Relaxed crystal structures

NdZnSi (P-6m2), relaxed in r2SCAN:
{"group": "P-6m2", "cell": {"a": 4.156, "c": 4.263}, "sites": [["Nd", "1a", 0, 0, 0], ["Zn", "1d", "1/3", "2/3", 0.5], ["Si", "1f", "2/3", "1/3", 0.5]]}

Nd2Zn5Ge3 (P4mm), relaxed in r2SCAN:
{"group": "P4mm", "cell": {"a": 4.167, "c": 10.852}, "sites": [["Nd", "1a", 0, 0, 0], ["Nd", "1b", 0.5, 0.5, 0.5026], ["Zn", "2c", 0.5, 0, 0.2574], ["Zn", "2c", 0.5, 0, 0.7463], ["Ge", "1a", 0, 0, 0.3972], ["Zn", "1a", 0, 0, 0.622], ["Ge", "1b", 0.5, 0.5, 0.1208], ["Ge", "1b", 0.5, 0.5, 0.8849]]}

Nd2Zn5Ge3 (Amm2), relaxed in r2SCAN:
{"group": "Amm2", "cell": {"a": 5.896, "b": 5.917, "c": 10.789}, "sites": [["Nd", "2b", 0.5, 0, -0.0052], ["Nd", "2a", 0, 0, 0.5], ["Zn", "8f", 0.2411, 0.2444, 0.2455], ["Zn", "2a", 0, 0, 0.1144], ["Ge", "2a", 0, 0, 0.8887], ["Ge", "2b", 0.5, 0, 0.3821], ["Ge", "2b", 0.5, 0, 0.6176]]}

Nd2Zn6Sn3 (P-62m), relaxed in r2SCAN:
{"group": "P-62m", "cell": {"a": 7.948, "c": 4.271}, "sites": [["Nd", "2c", "1/3", "2/3", 0], ["Zn", "3f", 0.1806, 0, 0], ["Zn", "3g", 0.7205, 0, 0.5], ["Sn", "3g", 0.3839, 0, 0.5]]}

Nd2Zn5Ge4 (Amm2), relaxed in r2SCAN:
{"group": "Amm2", "cell": {"a": 4.284, "b": 13.2, "c": 7.441}, "sites": [["Nd", "4d", 0, 0.3356, 0], ["Ge", "2a", 0, 0, 0.1916], ["Zn", "4d", 0, 0.0941, 0.9012], ["Zn", "2b", 0.5, 0, 0.7108], ["Zn", "4e", 0.5, 0.3479, 0.6536], ["Ge", "2b", 0.5, 0, 0.377], ["Ge", "4e", 0.5, 0.1862, 0.8193]]}

NdZn3Sn (I4mm), relaxed in r2SCAN:
{"group": "I4mm", "cell": {"a": 4.289, "c": 11.132}, "sites": [["Nd", "2a", 0, 0, 0.015], ["Zn", "4b", 0, 0.5, 0.2382], ["Sn", "2a", 0, 0, 0.3877], ["Zn", "2a", 0, 0, 0.6221]]}

NdZn3Pb (I4mm), relaxed in PBEsol:
{"group": "I4mm", "cell": {"a": 4.289, "c": 11.244}, "sites": [["Nd", "2a", 0, 0, 0.02], ["Zn", "4b", 0, 0.5, 0.2341], ["Pb", "2a", 0, 0, 0.3891], ["Zn", "2a", 0, 0, 0.625]]}

NdZn3Pb (I4mm), relaxed in r2SCAN:
{"group": "I4mm", "cell": {"a": 4.331, "c": 11.327}, "sites": [["Nd", "2a", 0, 0, 0.02], ["Zn", "4b", 0, 0.5, 0.2337], ["Pb", "2a", 0, 0, 0.388], ["Zn", "2a", 0, 0, 0.6246]]}
